Relaxed surfaces of PdMo2 (P-1)

Miller indices refer to the conventional cell with roughly a = 2.7 Å, b = 15.5 Å, c = 15.4 Å, alpha = 92.7°, beta = 93.2°, gamma = 91.7°. A slab's termination, or an adsorbate's site, needn't be the most stable one. Unless it was free, the lattice is the bulk crystal's, which may come from another functional.

A (010) slab (28 Mo and 14 Pd atoms), relaxed in r2SCAN with the first 21 atoms held:
42
Lattice="2.7122 0 0 -0.8474 15.4065 0 0 0 29.5556" pbc="T T F"
Pd 1.234 8.854 11.364
Mo 1.251 13.016 11.847
Mo 2.077 2.132 12.028
Pd 0.025 6.533 12.34
Mo 0.272 10.733 13.019
Mo 0.352 15.207 13.212
Mo 1.265 4.287 13.348
Pd 1.542 8.488 14.045
Mo -0.588 12.91 14.379
Mo 0.24 1.976 14.57
Pd 0.39 6.202 15.03
Mo 1.248 10.658 15.556
Mo 1.2 15.091 15.765
Mo 1.967 4.048 15.975
Pd -0.038 8.485 16.539
Mo 0.295 12.818 16.956
Mo 1.114 1.835 17.156
Pd 1.447 6.169 17.573
Mo -0.558 10.606 18.137
Mo -0.639 14.969 18.347
Mo 0.161 3.996 18.556
Pd 0.677 6.407 7.401
Pd 0.142 0.083 8.016
Mo 1.495 11.297 8.067
Mo 2.131 4.306 8.424
Pd 0.175 8.921 8.713
Mo 0.689 13.353 9.22
Mo 1.403 2.105 9.403
Pd 1.708 6.582 9.834
Mo -0.403 10.999 10.353
Pd -0.582 15.335 10.709
Mo 0.29 4.361 10.781
Pd 0.863 8.401 19.061
Mo 1.213 12.711 19.535
Mo 2.009 1.734 19.738
Pd -0.233 6.111 20.254
Mo 0.191 10.465 20.717
Mo 0.223 14.879 20.945
Mo 1.038 3.856 20.983
Pd 1.647 8.362 21.628
Mo -0.663 12.582 21.906
Mo 0.167 1.658 22.118

A (010) slab (28 Mo and 14 Pd atoms), relaxed in r2SCAN with the first 21 atoms held:
42
Lattice="2.7122 0 0 -0.8474 15.4065 0 0 0 29.5556" pbc="T T F"
Pd 0.677 6.407 6.151
Pd 0.142 0.083 6.766
Mo 1.495 11.297 6.817
Mo 2.131 4.306 7.174
Pd 0.175 8.921 7.463
Mo 0.689 13.353 7.97
Mo 1.403 2.105 8.153
Pd 1.708 6.582 8.584
Mo -0.403 10.999 9.103
Mo 0.29 4.361 9.531
Pd -0.582 15.335 9.459
Pd 1.234 8.854 10.114
Mo 1.251 13.016 10.597
Mo 2.077 2.132 10.778
Pd 0.025 6.533 11.09
Mo 0.272 10.733 11.769
Mo 0.352 15.207 11.962
Mo 1.265 4.287 12.098
Pd 1.542 8.488 12.795
Mo -0.588 12.91 13.129
Mo 0.24 1.976 13.32
Pd 0.409 6.227 13.802
Mo 1.189 10.651 14.294
Mo 1.192 15.087 14.505
Mo 1.938 4.089 14.707
Pd -0.075 8.511 15.291
Mo 0.267 12.788 15.672
Mo 1.101 1.85 15.869
Pd 1.516 6.183 16.372
Mo 2.063 10.562 16.973
Mo -0.64 14.961 17.083
Mo 0.193 4.003 17.302
Pd 0.733 8.349 17.85
Mo 1.187 12.702 18.273
Mo 2.01 1.727 18.462
Pd -0.262 6.073 19.07
Mo 0.152 10.461 19.498
Mo 1.036 3.827 19.734
Mo 0.21 14.871 19.67
Pd 1.621 8.353 20.387
Mo 2.014 12.598 20.654
Mo 0.163 1.626 20.851

A (010) slab (28 Mo and 14 Pd atoms), relaxed in r2SCAN with the first 21 atoms held:
42
Lattice="2.7122 0 0 -0.8474 15.4065 0 0 0 29.5556" pbc="T T F"
Mo 0.167 1.658 6.187
Mo -0.663 12.582 6.4
Pd 1.647 8.362 6.677
Mo 1.038 3.856 7.322
Mo 0.223 14.879 7.361
Mo 0.191 10.465 7.588
Pd -0.233 6.111 8.052
Mo 2.009 1.734 8.568
Mo 1.213 12.711 8.771
Pd 0.863 8.401 9.245
Mo 0.161 3.996 9.749
Mo -0.639 14.969 9.958
Mo -0.558 10.606 10.168
Pd 1.447 6.169 10.733
Mo 1.114 1.835 11.149
Mo 0.295 12.818 11.35
Pd -0.038 8.485 11.766
Mo 1.967 4.048 12.331
Mo 1.2 15.091 12.54
Mo 1.248 10.658 12.75
Pd 0.39 6.202 13.275
Mo 0.269 1.954 13.738
Mo -0.566 12.909 13.915
Pd 1.595 8.485 14.305
Mo 1.27 4.244 14.911
Mo 0.352 15.191 15.076
Mo 0.326 10.725 15.241
Pd -0.025 6.456 15.944
Mo 2.088 2.107 16.317
Mo 1.241 12.995 16.504
Pd 1.063 8.794 16.992
Mo 0.297 4.321 17.526
Pd -0.543 15.306 17.594
Mo -0.48 10.954 17.925
Pd 1.73 6.552 18.468
Mo 1.421 2.074 18.921
Mo 0.677 13.323 19.106
Pd 0.115 8.887 19.635
Mo 2.156 4.286 19.882
Mo 1.453 11.248 20.22
Pd 0.127 0.052 20.304
Pd 0.708 6.39 20.908

A (010) slab with F added as an adsorbate (1 F, 84 Mo and 42 Pd atoms), relaxed in r2SCAN with the first 63 atoms held:
127
Lattice="8.1367 0 0 -0.8474 15.4065 0 0 0 29.5556" pbc="T T F"
Pd 0.677 6.407 6.151
Pd 3.39 6.407 6.151
Pd 6.102 6.407 6.151
Pd 0.142 0.083 6.766
Pd 2.854 0.083 6.766
Pd 5.566 0.083 6.766
Mo 1.495 11.297 6.817
Mo 4.208 11.297 6.817
Mo 6.92 11.297 6.817
Mo 2.131 4.306 7.174
Mo 4.843 4.306 7.174
Mo 7.555 4.306 7.174
Pd 0.175 8.921 7.463
Pd 2.887 8.921 7.463
Pd 5.599 8.921 7.463
Mo 0.689 13.353 7.97
Mo 3.402 13.353 7.97
Mo 6.114 13.353 7.97
Mo 1.403 2.105 8.153
Mo 4.115 2.105 8.153
Mo 6.828 2.105 8.153
Pd 1.708 6.582 8.584
Pd 4.42 6.582 8.584
Pd 7.133 6.582 8.584
Mo -0.403 10.999 9.103
Mo 2.309 10.999 9.103
Mo 5.021 10.999 9.103
Mo 0.29 4.361 9.531
Mo 3.002 4.361 9.531
Mo 5.715 4.361 9.531
Pd -0.582 15.335 9.459
Pd 2.13 15.335 9.459
Pd 4.843 15.335 9.459
Pd 1.234 8.854 10.114
Pd 3.946 8.854 10.114
Pd 6.658 8.854 10.114
Mo 1.251 13.016 10.597
Mo 3.963 13.016 10.597
Mo 6.676 13.016 10.597
Mo 2.077 2.132 10.778
Mo 4.789 2.132 10.778
Mo 7.502 2.132 10.778
Pd 0.025 6.533 11.09
Pd 2.737 6.533 11.09
Pd 5.449 6.533 11.09
Mo 0.272 10.733 11.769
Mo 2.984 10.733 11.769
Mo 5.696 10.733 11.769
Mo 0.352 15.207 11.962
Mo 3.064 15.207 11.962
Mo 5.776 15.207 11.962
Mo 1.265 4.287 12.098
Mo 3.977 4.287 12.098
Mo 6.69 4.287 12.098
Pd 1.542 8.488 12.795
Pd 4.254 8.488 12.795
Pd 6.966 8.488 12.795
Mo -0.588 12.91 13.129
Mo 2.124 12.91 13.129
Mo 4.837 12.91 13.129
Mo 0.24 1.976 13.32
Mo 2.952 1.976 13.32
Mo 5.664 1.976 13.32
Pd 0.42 6.232 13.802
Pd 3.133 6.23 13.805
Pd 5.844 6.231 13.807
Mo 1.193 10.652 14.292
Mo 3.905 10.651 14.293
Mo 6.617 10.652 14.291
Mo 1.198 15.086 14.505
Mo 3.911 15.089 14.506
Mo 6.624 15.088 14.502
Mo 1.95 4.088 14.705
Mo 4.664 4.088 14.707
Mo 7.376 4.091 14.701
Pd -0.077 8.514 15.291
Pd 2.635 8.514 15.293
Pd 5.348 8.515 15.297
Mo 0.272 12.79 15.673
Mo 2.982 12.79 15.671
Mo 5.694 12.791 15.672
Mo 1.114 1.853 15.863
Mo 3.819 1.85 15.873
Mo 6.536 1.853 15.877
Pd 1.522 6.176 16.37
Pd 4.233 6.181 16.377
Pd 6.948 6.182 16.375
Mo 2.066 10.566 16.972
Mo 4.779 10.566 16.975
Mo 7.489 10.565 16.972
Mo -0.636 14.963 17.082
Mo 2.081 14.967 17.085
Mo 4.788 14.956 17.079
Mo 0.195 4.001 17.312
Mo 2.912 3.999 17.307
Mo 5.622 4.006 17.294
Pd 0.739 8.349 17.846
Pd 3.451 8.353 17.848
Pd 6.164 8.35 17.86
Mo 1.194 12.703 18.27
Mo 3.904 12.706 18.273
Mo 6.616 12.705 18.271
Mo 7.422 1.728 18.424
Mo 2.005 1.729 18.472
Mo 4.729 1.729 18.459
Pd -0.252 6.074 19.085
Pd 2.462 6.062 19.059
Pd 5.173 6.053 19.069
Mo 0.171 10.467 19.492
Mo 2.878 10.466 19.497
Mo 5.59 10.47 19.498
Mo 1.043 3.817 19.726
Mo 3.755 3.802 19.749
Mo 6.497 3.801 19.737
Mo 0.208 14.885 19.652
Mo 2.927 14.895 19.674
Mo 5.657 14.895 19.668
Pd 1.638 8.351 20.376
Pd 4.351 8.352 20.377
Pd 7.063 8.364 20.393
Mo -0.685 12.609 20.647
Mo 4.739 12.608 20.65
Mo 2.023 12.601 20.651
Mo 2.896 1.644 20.893
Mo 5.652 1.63 20.852
Mo 0.174 1.62 20.952
F 1.548 1.639 22.513

A (010) slab with F added as an adsorbate (1 F, 84 Mo and 42 Pd atoms), relaxed in r2SCAN with the first 63 atoms held:
127
Lattice="8.1367 0 0 -0.8474 15.4065 0 0 0 29.5556" pbc="T T F"
Mo 0.167 1.658 6.187
Mo 2.879 1.658 6.187
Mo 5.592 1.658 6.187
Mo -0.663 12.582 6.4
Mo 2.05 12.582 6.4
Mo 4.762 12.582 6.4
Pd 1.647 8.362 6.677
Pd 4.359 8.362 6.677
Pd 7.071 8.362 6.677
Mo 1.038 3.856 7.322
Mo 3.75 3.856 7.322
Mo 6.463 3.856 7.322
Mo 0.223 14.879 7.361
Mo 2.935 14.879 7.361
Mo 5.647 14.879 7.361
Mo 0.191 10.465 7.588
Mo 2.903 10.465 7.588
Mo 5.616 10.465 7.588
Pd -0.233 6.111 8.052
Pd 2.479 6.111 8.052
Pd 5.191 6.111 8.052
Mo 2.009 1.734 8.568
Mo 4.721 1.734 8.568
Mo 7.433 1.734 8.568
Mo 1.213 12.711 8.771
Mo 3.926 12.711 8.771
Mo 6.638 12.711 8.771
Pd 0.863 8.401 9.245
Pd 3.575 8.401 9.245
Pd 6.288 8.401 9.245
Mo 0.161 3.996 9.749
Mo 2.873 3.996 9.749
Mo 5.585 3.996 9.749
Mo -0.639 14.969 9.958
Mo 2.074 14.969 9.958
Mo 4.786 14.969 9.958
Mo -0.558 10.606 10.168
Mo 2.155 10.606 10.168
Mo 4.867 10.606 10.168
Pd 1.447 6.169 10.733
Pd 4.159 6.169 10.733
Pd 6.872 6.169 10.733
Mo 1.114 1.835 11.149
Mo 3.826 1.835 11.149
Mo 6.538 1.835 11.149
Mo 0.295 12.818 11.35
Mo 3.008 12.818 11.35
Mo 5.72 12.818 11.35
Pd -0.038 8.485 11.766
Pd 2.674 8.485 11.766
Pd 5.387 8.485 11.766
Mo 1.967 4.048 12.331
Mo 4.679 4.048 12.331
Mo 7.391 4.048 12.331
Mo 1.2 15.091 12.54
Mo 3.913 15.091 12.54
Mo 6.625 15.091 12.54
Mo 1.248 10.658 12.75
Mo 3.961 10.658 12.75
Mo 6.673 10.658 12.75
Pd 0.39 6.202 13.275
Pd 3.102 6.202 13.275
Pd 5.814 6.202 13.275
Mo 0.252 1.924 13.731
Mo 2.964 1.923 13.731
Mo 5.677 1.922 13.73
Mo -0.565 12.9 13.917
Mo 2.145 12.9 13.919
Mo 4.857 12.901 13.914
Pd 1.686 8.513 14.319
Pd 4.394 8.515 14.329
Pd 7.108 8.51 14.323
Mo 1.156 4.173 14.867
Mo 3.867 4.171 14.863
Mo 6.58 4.172 14.867
Mo 0.346 15.164 15.091
Mo 3.059 15.167 15.09
Mo 5.77 15.17 15.086
Mo 0.353 10.716 15.249
Mo 3.062 10.723 15.264
Mo 5.775 10.715 15.26
Pd 2.3 6.317 15.904
Pd 5.011 6.308 15.895
Pd 7.724 6.313 15.907
Mo 2.064 2.114 16.309
Mo 4.776 2.112 16.308
Mo 7.489 2.112 16.305
Mo 1.217 12.927 16.53
Mo 3.938 12.918 16.514
Mo 6.642 12.934 16.518
Pd 0.73 8.649 16.882
Pd 6.155 8.638 16.889
Pd 3.446 8.658 16.897
Mo 0.407 4.369 17.542
Mo 3.115 4.371 17.538
Mo 5.83 4.361 17.539
Pd -0.638 15.308 17.577
Pd 2.07 15.299 17.572
Pd 4.784 15.297 17.57
Mo 7.51 10.853 17.922
Mo 4.811 10.838 18.001
Mo 2.077 10.868 17.972
Pd 1.991 6.724 18.577
Pd 4.694 6.678 18.558
Pd 7.41 6.699 18.584
Mo 1.389 2.104 18.87
Mo 4.1 2.104 18.871
Mo 6.811 2.103 18.866
Mo 3.346 13.292 19.044
Mo 0.604 13.296 19.1
Mo 6.05 13.328 19.06
Pd 0.495 9.038 19.648
Pd 3.239 9.071 19.619
Pd 5.931 8.917 19.652
Mo 2.207 4.38 19.849
Mo 4.919 4.36 19.853
Mo 7.639 4.369 19.853
Pd 5.535 0.064 20.249
Pd 0.113 0.067 20.258
Pd 2.824 0.052 20.252
Mo 6.85 11.292 20.275
Mo 1.433 11.351 20.356
Mo 4.263 11.512 20.404
Pd 3.502 6.423 20.947
Pd 0.786 6.418 20.958
Pd 6.21 6.39 20.969
F 2.797 11.383 21.918
